Relaxed structures from a DFT study of these cases:
- the reaction C2H3O2* + H2O → AcOH + OH* at a full inhibitor layer of acetic acid (bound by AcOH + OH* → C2H3O2* + H2O; 5.6 per nm²) on Cu2O(100) with 5.6 bridging OH per nm² (a model of copper's native oxide)
- H2O adsorbed on a full inhibitor layer of acetic acid (bound by AcOH + OH* → C2H3O2* + H2O; 5.6 per nm²) on Cu2O(100) with 5.6 bridging OH per nm² (a model of copper's native oxide)

They can include metastable forms and reference structures, such as a clean host or a free molecule. Learned potentials proposed many of the starting structures, and made any amorphous part.

A slab (C16Cu64H34O49), relaxed in r2SCAN+rVV10 with the first 56 atoms held:
163
Lattice="11.9648 0 0 0 11.9648 0 0 0 27.5" pbc="T T F"
H 2.984 0.804 6.008
H 8.967 0.816 6.012
H 5.975 3.802 6.002
H 11.955 3.81 6.005
H 2.991 6.791 6.003
H 8.97 6.787 6
H 5.982 9.79 6.003
H 11.963 9.783 6.015
O 5.976 2.989 6.521
O 11.957 2.994 6.521
O 2.989 5.976 6.522
O 8.971 5.975 6.521
O 5.98 8.975 6.521
O 11.962 8.967 6.53
O 2.984 11.954 6.526
O 8.966 11.963 6.525
Cu 1.565 0.014 7.71
Cu 4.402 0.014 7.711
Cu 7.549 0.019 7.711
Cu 10.384 0.017 7.71
Cu 1.411 3.013 7.706
Cu 4.558 3.011 7.706
Cu 7.394 3.013 7.707
Cu 10.54 3.014 7.707
Cu 1.57 6.001 7.706
Cu 4.406 5.999 7.708
Cu 7.552 5.999 7.706
Cu 10.388 6.001 7.708
Cu 1.416 8.988 7.714
Cu 4.563 8.997 7.706
Cu 7.397 8.995 7.708
Cu 10.542 8.988 7.713
O 5.975 0.001 8.656
O 2.984 2.989 8.651
O 8.967 2.991 8.653
O 5.98 5.982 8.652
O 11.962 5.983 8.652
O 2.992 8.972 8.655
O 8.968 8.971 8.656
O 11.957 11.963 8.655
Cu 2.983 1.487 9.713
Cu 5.978 1.505 9.71
Cu 8.969 1.488 9.714
Cu 11.959 1.503 9.708
Cu 2.985 4.491 9.708
Cu 5.98 4.481 9.716
Cu 8.97 4.493 9.71
Cu 11.96 4.482 9.714
Cu 2.989 7.469 9.715
Cu 5.978 7.486 9.708
Cu 8.969 7.469 9.718
Cu 11.961 7.485 9.71
Cu 2.986 10.476 9.71
Cu 5.977 10.463 9.717
Cu 8.969 10.476 9.71
Cu 11.958 10.46 9.715
O 3.019 -0.001 10.783
O 0.012 2.993 10.786
O 5.935 2.989 10.785
O 2.949 5.97 10.787
O 9.035 5.968 10.789
O 5.924 8.974 10.803
O 11.929 8.977 10.806
O 9.044 11.963 10.783
Cu 7.454 2.863 11.802
Cu 10.474 2.892 11.83
Cu 4.431 2.964 11.84
Cu 7.512 6.014 11.817
Cu 7.451 8.902 11.819
Cu 1.591 0.015 11.93
Cu 1.489 2.965 11.866
Cu 1.522 6.025 11.942
Cu 4.423 6.043 11.885
Cu 10.506 5.992 11.9
Cu 1.466 8.9 11.864
Cu 4.424 8.907 11.876
Cu 10.411 8.932 11.859
Cu 4.488 11.815 11.882
Cu 7.574 11.823 11.871
Cu 10.496 11.942 11.918
O 8.956 2.645 12.825
O 5.991 6.151 12.833
O 2.965 2.851 12.924
O 2.939 8.828 12.935
O 8.906 8.872 12.908
O 6.045 11.697 12.868
O 0.07 0.048 12.951
O 0.024 6.115 12.994
Cu 5.965 4.494 13.634
Cu 2.97 10.639 13.607
Cu 9.061 10.713 13.579
Cu 3.337 1.128 13.721
Cu 8.941 4.296 13.655
Cu 6.022 1.345 13.76
Cu 3.065 4.431 13.838
Cu 11.802 4.52 13.86
Cu 8.829 7.33 13.883
Cu 11.753 1.537 13.963
Cu 3.071 7.33 14.041
Cu 11.621 7.605 13.996
Cu 11.578 10.558 13.963
Cu 8.949 1.258 14.077
Cu 5.914 7.458 14.135
Cu 5.429 10.736 14.304
O 6.004 2.94 14.7
O 8.794 5.743 14.852
O 11.632 3.053 14.993
O 11.238 9.091 15.045
O 3.146 5.758 15.128
O 2.121 10.986 15.342
O 8.286 10.487 15.374
O 3.086 1.002 15.648
O 1.985 8.338 15.722
O 8.808 0.646 15.83
O 5.943 8.128 15.838
H 2.081 9.307 15.789
C 5.901 3.244 16.003
O 5.014 10.167 16.004
C 8.596 5.286 16.094
C 2.482 11.954 16.085
C 8.463 11.437 16.177
C 11.54 3.357 16.297
H 2.969 3.464 16.263
O 8.68 4.092 16.311
O 5.734 4.401 16.33
C 3.133 5.627 16.446
H 2.52 7.903 16.423
C 11.214 9.264 16.37
C 5.456 9.082 16.495
H 5.52 1.216 16.589
H 10.955 7.121 16.618
O 11.659 4.511 16.656
H 11.596 1.255 16.808
H 8.399 7.318 16.796
O 11.2 10.383 16.846
C 6.051 2.1 16.947
H 7.119 1.871 16.997
C 2.89 4.259 17.004
C 8.225 6.297 17.129
C 11.254 2.209 17.208
O 3.26 6.594 17.188
C 11.206 8.011 17.193
H 10.167 2.151 17.3
H 7.156 6.169 17.315
H 1.88 4.265 17.419
C 2.183 11.85 17.549
H 0.247 7.87 17.592
C 8.209 11.205 17.638
H 1.177 11.456 17.697
H 3.595 4.088 17.814
H 7.149 11.387 17.833
H 5.697 2.387 17.934
H 8.436 10.173 17.895
H 2.312 0.845 18.043
H 8.768 6.08 18.048
H 10.523 8.134 18.032
C 5.38 8.91 17.983
H 2.887 11.13 17.975
H 11.681 2.403 18.19
H 4.618 8.159 18.198
H 8.801 11.886 18.245
H 6.329 8.522 18.351
H 5.137 9.847 18.478

A slab (C16Cu64H34O49), relaxed in r2SCAN+rVV10 with the first 56 atoms held:
163
Lattice="11.9648 0 0 0 11.9648 0 0 0 27.5" pbc="T T F"
H 2.984 0.804 6.008
H 8.967 0.816 6.012
H 5.975 3.802 6.002
H 11.955 3.81 6.005
H 2.991 6.791 6.003
H 8.97 6.787 6
H 5.982 9.79 6.003
H 11.963 9.783 6.015
O 5.976 2.989 6.521
O 11.957 2.994 6.521
O 2.989 5.976 6.522
O 8.971 5.975 6.521
O 5.98 8.975 6.521
O 11.962 8.967 6.53
O 2.984 11.954 6.526
O 8.966 11.963 6.525
Cu 1.565 0.014 7.71
Cu 4.402 0.014 7.711
Cu 7.549 0.019 7.711
Cu 10.384 0.017 7.71
Cu 1.411 3.013 7.706
Cu 4.558 3.011 7.706
Cu 7.394 3.013 7.707
Cu 10.54 3.014 7.707
Cu 1.57 6.001 7.706
Cu 4.406 5.999 7.708
Cu 7.552 5.999 7.706
Cu 10.388 6.001 7.708
Cu 1.416 8.988 7.714
Cu 4.563 8.997 7.706
Cu 7.397 8.995 7.708
Cu 10.542 8.988 7.713
O 5.975 0.001 8.656
O 2.984 2.989 8.651
O 8.967 2.991 8.653
O 5.98 5.982 8.652
O 11.962 5.983 8.652
O 2.992 8.972 8.655
O 8.968 8.971 8.656
O 11.957 11.963 8.655
Cu 2.983 1.487 9.713
Cu 5.978 1.505 9.71
Cu 8.969 1.488 9.714
Cu 11.959 1.503 9.708
Cu 2.985 4.491 9.708
Cu 5.98 4.481 9.716
Cu 8.97 4.493 9.71
Cu 11.96 4.482 9.714
Cu 2.989 7.469 9.715
Cu 5.978 7.486 9.708
Cu 8.969 7.469 9.718
Cu 11.961 7.485 9.71
Cu 2.986 10.476 9.71
Cu 5.977 10.463 9.717
Cu 8.969 10.476 9.71
Cu 11.958 10.46 9.715
O 2.992 -0.001 10.788
O 0.01 2.994 10.784
O 5.97 2.99 10.783
O 2.917 5.967 10.784
O 9.081 5.968 10.787
O 5.92 8.975 10.802
O 11.93 8.978 10.809
O 9.006 11.963 10.785
Cu 4.461 2.921 11.822
Cu 7.477 2.856 11.817
Cu 10.481 2.875 11.834
Cu 4.415 6.002 11.849
Cu 7.543 5.983 11.787
Cu 7.439 8.899 11.825
Cu 1.489 2.914 11.854
Cu 10.533 6.019 11.925
Cu 1.479 8.892 11.851
Cu 4.437 8.897 11.895
Cu 10.414 8.934 11.872
Cu 4.448 11.842 11.908
Cu 7.527 11.837 11.865
Cu 1.546 11.942 11.918
Cu 10.454 11.921 11.923
Cu 1.504 6.038 11.955
O 8.976 2.621 12.842
O 6 6.093 12.765
O 2.982 2.74 12.884
O 2.943 8.79 12.933
O 8.897 8.871 12.907
O 6.01 11.745 12.889
O 0.031 0.003 12.953
O 0.034 6.173 13.041
Cu 5.973 4.467 13.622
Cu 2.963 10.628 13.561
Cu 8.976 10.713 13.579
Cu 8.968 4.279 13.655
Cu 6.013 1.371 13.81
Cu 3.067 4.322 13.801
Cu 3.25 1.144 13.883
Cu 11.79 1.52 13.943
Cu 11.853 4.545 13.852
Cu 8.843 7.32 13.874
Cu 3.082 7.247 13.972
Cu 5.903 7.425 14.045
Cu 11.472 10.556 13.993
Cu 8.925 1.25 14.104
Cu 11.589 7.644 14.072
Cu 5.409 10.706 14.276
O 6.001 2.963 14.748
O 8.814 5.732 14.84
O 11.722 3.051 14.957
O 3.147 5.673 15.067
O 11.082 9.122 15.109
O 2.062 10.825 15.309
O 8.151 10.508 15.36
O 1.738 8.163 15.559
H 1.873 9.129 15.618
O 3.106 0.773 15.757
O 5.943 8.067 15.76
O 8.756 0.636 15.852
O 4.958 10.077 15.947
C 5.917 3.303 16.043
C 8.63 5.282 16.087
C 2.477 11.707 16.124
H 3.017 3.4 16.244
C 8.36 11.438 16.179
C 11.605 3.343 16.263
O 8.718 4.089 16.312
O 5.77 4.469 16.343
H 2.259 7.734 16.277
C 3.09 5.571 16.384
C 5.424 8.998 16.427
C 11.114 9.334 16.425
O 11.695 4.495 16.632
H 5.436 1.322 16.698
H 11.036 7.182 16.742
H 11.882 1.282 16.817
H 8.43 7.319 16.771
O 11.101 10.466 16.872
H 7.094 1.873 17.013
C 6.044 2.174 17.01
C 2.917 4.204 16.974
H 10.279 1.939 17.082
C 11.345 2.171 17.15
C 8.269 6.3 17.118
O 3.128 6.563 17.104
H 7.205 6.164 17.324
C 11.16 8.112 17.294
H 1.92 4.172 17.416
C 8.087 11.193 17.634
C 2.204 11.496 17.58
H 1.14 11.301 17.725
H 3.65 4.08 17.767
H 0.17 8.087 17.783
H 7.022 11.361 17.814
C 5.345 8.803 17.912
H 8.318 10.161 17.886
H 2.745 10.602 17.899
H 5.759 2.506 18.006
H 8.83 6.097 18.029
H 4.621 8.01 18.11
H 10.404 8.201 18.074
H 2.53 0.386 18.168
H 11.595 2.42 18.179
H 6.311 8.461 18.284
H 8.663 11.874 18.256
H 5.05 9.72 18.417

A slab (C16Cu64H32O48), relaxed in r2SCAN+rVV10 with the first 56 atoms held:
160
Lattice="11.9648 0 0 0 11.9648 0 0 0 27.5" pbc="T T F"
H 2.984 0.804 6.008
H 8.967 0.816 6.012
H 5.975 3.802 6.002
H 11.955 3.81 6.005
H 2.991 6.791 6.003
H 8.97 6.787 6
H 5.982 9.79 6.003
H 11.963 9.783 6.015
O 5.976 2.989 6.521
O 11.957 2.994 6.521
O 2.989 5.976 6.522
O 8.971 5.975 6.521
O 5.98 8.975 6.521
O 11.962 8.967 6.53
O 2.984 11.954 6.526
O 8.966 11.963 6.525
Cu 1.565 0.014 7.71
Cu 4.402 0.014 7.711
Cu 7.549 0.019 7.711
Cu 10.384 0.017 7.71
Cu 1.411 3.013 7.706
Cu 4.558 3.011 7.706
Cu 7.394 3.013 7.707
Cu 10.54 3.014 7.707
Cu 1.57 6.001 7.706
Cu 4.406 5.999 7.708
Cu 7.552 5.999 7.706
Cu 10.388 6.001 7.708
Cu 1.416 8.988 7.714
Cu 4.563 8.997 7.706
Cu 7.397 8.995 7.708
Cu 10.542 8.988 7.713
O 5.975 0.001 8.656
O 2.984 2.989 8.651
O 8.967 2.991 8.653
O 5.98 5.982 8.652
O 11.962 5.983 8.652
O 2.992 8.972 8.655
O 8.968 8.971 8.656
O 11.957 11.963 8.655
Cu 2.983 1.487 9.713
Cu 5.978 1.505 9.71
Cu 8.969 1.488 9.714
Cu 11.959 1.503 9.708
Cu 2.985 4.491 9.708
Cu 5.98 4.481 9.716
Cu 8.97 4.493 9.71
Cu 11.96 4.482 9.714
Cu 2.989 7.469 9.715
Cu 5.978 7.486 9.708
Cu 8.969 7.469 9.718
Cu 11.961 7.485 9.71
Cu 2.986 10.476 9.71
Cu 5.977 10.463 9.717
Cu 8.969 10.476 9.71
Cu 11.958 10.46 9.715
O 3.005 0 10.792
O 0.041 2.994 10.791
O 5.964 2.992 10.788
O 2.966 5.969 10.779
O 9.006 5.967 10.784
O 5.945 8.975 10.806
O 11.928 8.974 10.801
O 8.954 11.962 10.787
Cu 7.469 2.863 11.826
Cu 10.499 2.895 11.833
Cu 7.495 6.042 11.82
Cu 4.459 6.069 11.833
Cu 7.462 8.917 11.838
Cu 1.522 0.023 11.872
Cu 10.426 0.001 11.887
Cu 1.511 2.917 11.889
Cu 4.482 2.921 11.865
Cu 1.501 6.002 11.872
Cu 10.485 5.955 11.873
Cu 10.413 8.943 11.856
Cu 1.462 8.983 11.865
Cu 4.441 8.98 11.871
Cu 4.444 11.888 11.936
Cu 7.505 11.855 11.914
O 8.983 2.636 12.833
O 5.979 6.206 12.835
O 0.002 0.101 12.896
O 3.007 2.752 12.941
O 0.018 6.046 12.938
O 8.925 8.882 12.92
O 2.947 9.037 12.923
O 5.986 11.829 12.945
Cu 9.078 10.736 13.572
Cu 9.001 4.278 13.67
Cu 5.946 4.568 13.664
Cu 2.914 10.837 13.67
Cu 2.98 4.36 13.827
Cu 3 7.449 13.82
Cu 6.003 1.463 13.852
Cu 11.913 4.479 13.866
Cu 8.911 7.326 13.866
Cu 11.764 7.575 13.916
Cu 11.636 10.576 13.903
Cu 11.848 1.557 13.983
Cu 8.928 1.281 14.113
Cu 5.904 7.513 14.135
Cu 3.082 1.394 14.208
Cu 5.415 10.816 14.355
O 5.984 3.062 14.779
O 8.918 5.746 14.836
O 2.948 5.895 14.864
O 11.815 3.05 15.048
O 11.494 9.067 14.973
O 8.249 10.503 15.334
O 2.015 10.838 15.399
O 5.931 8.153 15.847
O 8.762 0.649 15.854
O 2.991 0.798 15.973
O 4.99 10.187 16.022
C 5.872 3.396 16.076
C 8.69 5.331 16.089
C 2.89 6.093 16.186
C 8.407 11.432 16.164
C 11.624 3.349 16.344
O 8.688 4.14 16.334
C 11.379 9.231 16.298
C 2.4 11.672 16.26
O 5.691 4.557 16.378
H 2.827 3.948 16.492
C 5.408 9.091 16.503
H 11.292 7.095 16.625
O 2.9 7.228 16.623
O 11.66 4.505 16.707
H 5.329 1.448 16.763
H 8.686 7.388 16.751
O 11.106 10.32 16.761
H 11.916 1.296 16.917
H 7.034 1.893 16.968
C 6.007 2.261 17.035
H 10.289 1.928 17.116
C 2.785 4.88 17.056
C 8.403 6.395 17.097
C 11.654 8.004 17.107
C 11.349 2.176 17.224
H 0.776 7.904 17.194
H 7.323 6.382 17.262
H 1.837 4.934 17.591
C 8.114 11.167 17.611
C 2.149 11.36 17.703
H 3.604 4.904 17.774
H 8.298 10.121 17.843
H 7.057 11.384 17.787
H 2.636 10.412 17.933
H 1.078 11.212 17.85
H 5.803 2.604 18.046
H 8.903 6.145 18.031
C 5.26 8.885 17.981
H 11.225 8.109 18.101
H 4.391 8.239 18.128
H 8.713 11.811 18.249
H 11.554 2.433 18.26
H 2.524 0.183 18.351
H 6.133 8.365 18.373
H 5.107 9.828 18.5

A slab (C16Cu64H32O48), relaxed in r2SCAN+rVV10 with the first 56 atoms held:
160
Lattice="11.9648 0 0 0 11.9648 0 0 0 27.5" pbc="T T F"
H 2.984 0.804 6.008
H 8.967 0.816 6.012
H 5.975 3.802 6.002
H 11.955 3.81 6.005
H 2.991 6.791 6.003
H 8.97 6.787 6
H 5.982 9.79 6.003
H 11.963 9.783 6.015
O 5.976 2.989 6.521
O 11.957 2.994 6.521
O 2.989 5.976 6.522
O 8.971 5.975 6.521
O 5.98 8.975 6.521
O 11.962 8.967 6.53
O 2.984 11.954 6.526
O 8.966 11.963 6.525
Cu 1.565 0.014 7.71
Cu 4.402 0.014 7.711
Cu 7.549 0.019 7.711
Cu 10.384 0.017 7.71
Cu 1.411 3.013 7.706
Cu 4.558 3.011 7.706
Cu 7.394 3.013 7.707
Cu 10.54 3.014 7.707
Cu 1.57 6.001 7.706
Cu 4.406 5.999 7.708
Cu 7.552 5.999 7.706
Cu 10.388 6.001 7.708
Cu 1.416 8.988 7.714
Cu 4.563 8.997 7.706
Cu 7.397 8.995 7.708
Cu 10.542 8.988 7.713
O 5.975 0.001 8.656
O 2.984 2.989 8.651
O 8.967 2.991 8.653
O 5.98 5.982 8.652
O 11.962 5.983 8.652
O 2.992 8.972 8.655
O 8.968 8.971 8.656
O 11.957 11.963 8.655
Cu 2.983 1.487 9.713
Cu 5.978 1.505 9.71
Cu 8.969 1.488 9.714
Cu 11.959 1.503 9.708
Cu 2.985 4.491 9.708
Cu 5.98 4.481 9.716
Cu 8.97 4.493 9.71
Cu 11.96 4.482 9.714
Cu 2.989 7.469 9.715
Cu 5.978 7.486 9.708
Cu 8.969 7.469 9.718
Cu 11.961 7.485 9.71
Cu 2.986 10.476 9.71
Cu 5.977 10.463 9.717
Cu 8.969 10.476 9.71
Cu 11.958 10.46 9.715
O 9.021 -0.001 10.783
O 0.054 2.994 10.794
O 5.899 2.992 10.791
O 2.967 5.974 10.781
O 9 5.967 10.788
O 5.979 8.973 10.8
O 11.918 8.974 10.797
O 3.004 11.96 10.794
Cu 7.431 2.878 11.794
Cu 10.494 2.917 11.817
Cu 4.464 6.088 11.831
Cu 7.483 6.055 11.824
Cu 7.497 8.915 11.828
Cu 1.454 9.034 11.845
Cu 4.525 11.886 11.822
Cu 10.481 0.021 11.898
Cu 1.521 2.908 11.904
Cu 4.409 2.9 11.878
Cu 1.49 6.03 11.862
Cu 10.482 5.978 11.879
Cu 10.418 8.945 11.866
Cu 4.491 9.012 11.877
Cu 7.56 11.852 11.887
Cu 1.576 0.024 11.955
O 8.955 2.676 12.793
O 0.03 0.135 12.946
O 0.017 6.08 12.946
O 5.974 6.225 12.854
O 8.939 8.899 12.935
O 2.961 9.149 12.879
O 6.026 11.721 12.877
O 2.971 2.726 13.003
Cu 5.92 4.551 13.623
Cu 9.117 10.758 13.566
Cu 8.937 4.304 13.658
Cu 2.954 7.523 13.742
Cu 3.38 0.94 13.776
Cu 5.993 1.385 13.754
Cu 2.958 4.369 13.799
Cu 11.796 4.511 13.867
Cu 8.888 7.336 13.861
Cu 11.663 10.592 13.931
Cu 11.681 1.588 14
Cu 11.755 7.594 13.951
Cu 8.861 1.301 14.062
Cu 5.709 7.593 14.075
Cu 2.527 10.48 14.09
Cu 5.192 10.911 14.305
O 5.957 2.992 14.683
O 8.819 5.763 14.832
O 2.875 5.952 14.767
O 11.566 3.091 15.047
O 11.514 9.092 15.012
O 8.21 10.495 15.281
O 2.958 1.136 15.678
O 1.859 11.152 15.682
O 8.592 0.67 15.795
O 5.579 8.24 15.787
C 5.728 3.307 15.966
O 4.768 10.327 16.003
C 8.488 5.383 16.074
C 2.642 6.179 16.063
C 8.276 11.441 16.103
C 2.281 0.242 16.249
C 11.366 3.412 16.337
O 5.476 4.461 16.256
C 11.248 9.27 16.319
H 2.48 4.051 16.411
O 8.469 4.202 16.356
O 2.514 7.326 16.453
C 5.097 9.19 16.459
H 5.333 1.298 16.581
H 10.982 7.151 16.635
O 11.478 4.565 16.695
H 8.428 7.46 16.672
O 10.972 10.371 16.745
H 11.3 1.311 16.855
C 5.858 2.185 16.94
H 6.922 1.951 17.021
C 2.574 4.987 16.963
C 8.104 6.478 17.015
H 7.011 6.476 17.066
C 11.369 8.032 17.149
H 9.873 2.267 17.236
C 10.966 2.28 17.225
H 0.47 7.848 17.317
H 3.505 4.954 17.532
C 7.921 11.18 17.537
H 1.732 5.108 17.641
C 1.967 0.389 17.708
H 6.861 11.409 17.674
H 8.087 10.132 17.778
H 5.471 2.49 17.909
C 4.874 8.95 17.921
H 1.034 11.85 17.949
H 1.942 1.438 17.996
H 8.498 6.257 18.006
H 3.919 8.427 18.015
H 10.868 8.173 18.103
H 11.323 2.463 18.236
H 8.503 11.82 18.196
H 5.654 8.305 18.323
H 2.773 11.864 18.262
H 4.826 9.888 18.469

A slab (C14Cu64H30O47), relaxed in r2SCAN+rVV10 with the first 56 atoms held:
155
Lattice="11.9648 0 0 0 11.9648 0 0 0 27.5" pbc="T T F"
H 2.984 0.804 6.008
H 8.967 0.816 6.012
H 5.975 3.802 6.002
H 11.955 3.81 6.005
H 2.991 6.791 6.003
H 8.97 6.787 6
H 5.982 9.79 6.003
H 11.963 9.783 6.015
O 5.976 2.989 6.521
O 11.957 2.994 6.521
O 2.989 5.976 6.522
O 8.971 5.975 6.521
O 5.98 8.975 6.521
O 11.962 8.967 6.53
O 2.984 11.954 6.526
O 8.966 11.963 6.525
Cu 1.565 0.014 7.71
Cu 4.402 0.014 7.711
Cu 7.549 0.019 7.711
Cu 10.384 0.017 7.71
Cu 1.411 3.013 7.706
Cu 4.558 3.011 7.706
Cu 7.394 3.013 7.707
Cu 10.54 3.014 7.707
Cu 1.57 6.001 7.706
Cu 4.406 5.999 7.708
Cu 7.552 5.999 7.706
Cu 10.388 6.001 7.708
Cu 1.416 8.988 7.714
Cu 4.563 8.997 7.706
Cu 7.397 8.995 7.708
Cu 10.542 8.988 7.713
O 5.975 0.001 8.656
O 2.984 2.989 8.651
O 8.967 2.991 8.653
O 5.98 5.982 8.652
O 11.962 5.983 8.652
O 2.992 8.972 8.655
O 8.968 8.971 8.656
O 11.957 11.963 8.655
Cu 2.983 1.487 9.713
Cu 5.978 1.505 9.71
Cu 8.969 1.488 9.714
Cu 11.959 1.503 9.708
Cu 2.985 4.491 9.708
Cu 5.98 4.481 9.716
Cu 8.97 4.493 9.71
Cu 11.96 4.482 9.714
Cu 2.989 7.469 9.715
Cu 5.978 7.486 9.708
Cu 8.969 7.469 9.718
Cu 11.961 7.485 9.71
Cu 2.986 10.476 9.71
Cu 5.977 10.463 9.717
Cu 8.969 10.476 9.71
Cu 11.958 10.46 9.715
O 0.059 2.997 10.793
O 5.906 2.995 10.793
O 2.982 5.975 10.787
O 9.004 5.97 10.784
O 6.03 8.968 10.792
O 11.943 8.973 10.796
O 3.018 11.963 10.791
O 8.859 11.958 10.78
Cu 1.493 0.051 11.825
Cu 7.429 2.9 11.818
Cu 10.498 2.919 11.812
Cu 7.5 6.011 11.83
Cu 4.475 6.069 11.845
Cu 1.492 9.073 11.836
Cu 10.34 0.036 11.85
Cu 4.441 2.936 11.912
Cu 1.51 2.972 11.928
Cu 1.504 6.034 11.869
Cu 10.483 5.971 11.872
Cu 7.498 8.92 11.894
Cu 10.444 8.948 11.864
Cu 4.582 9.043 11.923
Cu 4.505 11.919 11.875
Cu 7.447 11.892 11.958
O 11.896 0.188 12.798
O 8.968 2.665 12.795
O 0.013 6.08 12.934
O 5.996 6.201 12.857
O 3.012 9.158 12.867
O 2.98 2.884 13.038
O 8.979 8.874 12.955
O 5.943 11.815 12.993
Cu 9.047 10.737 13.592
Cu 8.978 4.276 13.68
Cu 5.941 4.572 13.702
Cu 6.234 10.009 13.717
Cu 11.843 10.587 13.737
Cu 5.952 1.461 13.832
Cu 2.899 7.57 13.776
Cu 2.911 4.487 13.917
Cu 11.899 4.507 13.862
Cu 8.93 7.315 13.888
Cu 11.852 7.61 13.926
Cu 2.769 10.625 13.935
Cu 2.696 1.373 14.046
Cu 11.825 1.606 13.95
Cu 8.752 1.29 14.051
Cu 5.706 7.51 14.137
O 5.904 3.048 14.778
O 8.876 5.737 14.846
O 2.828 6.062 14.879
O 11.771 9.16 14.929
O 11.76 3.081 15.049
O 2.59 11.929 15.22
O 9.069 10.512 15.533
O 5.84 10.24 15.607
H 1.74 11.764 15.665
O 8.498 0.692 15.798
O 5.244 8.096 15.826
C 5.639 3.281 16.072
C 8.536 5.359 16.09
C 2.495 6.368 16.144
C 11.874 9.491 16.215
C 8.731 11.489 16.243
C 11.505 3.413 16.328
C 5.333 9.29 16.255
O 8.527 4.181 16.377
O 2.201 7.514 16.421
H 4.783 1.382 16.54
O 5.48 4.419 16.461
O 0.263 10.615 16.535
H 2.401 4.285 16.667
O 11.563 4.574 16.672
H 8.496 7.435 16.681
H 6.512 1.515 16.841
H 11.478 7.442 16.777
C 5.563 2.051 16.919
H 11.663 1.355 16.954
H 7.041 6.481 17.032
C 8.135 6.462 17.016
H 10.06 2.093 17.062
C 2.571 5.254 17.135
C 11.129 2.27 17.213
C 11.443 8.447 17.194
H 3.584 5.25 17.543
H 10.41 8.681 17.468
H 3.665 9.498 17.519
C 4.753 9.553 17.612
C 8.629 11.283 17.727
H 1.845 5.423 17.925
H 8.108 10.348 17.932
H 5.358 2.321 17.951
H 8.489 6.238 18.021
H 5.041 10.537 17.974
H 0.098 8.504 18.086
H 9.644 11.198 18.124
H 8.127 0.151 18.213
H 11.297 2.539 18.253
H 5.054 8.772 18.309
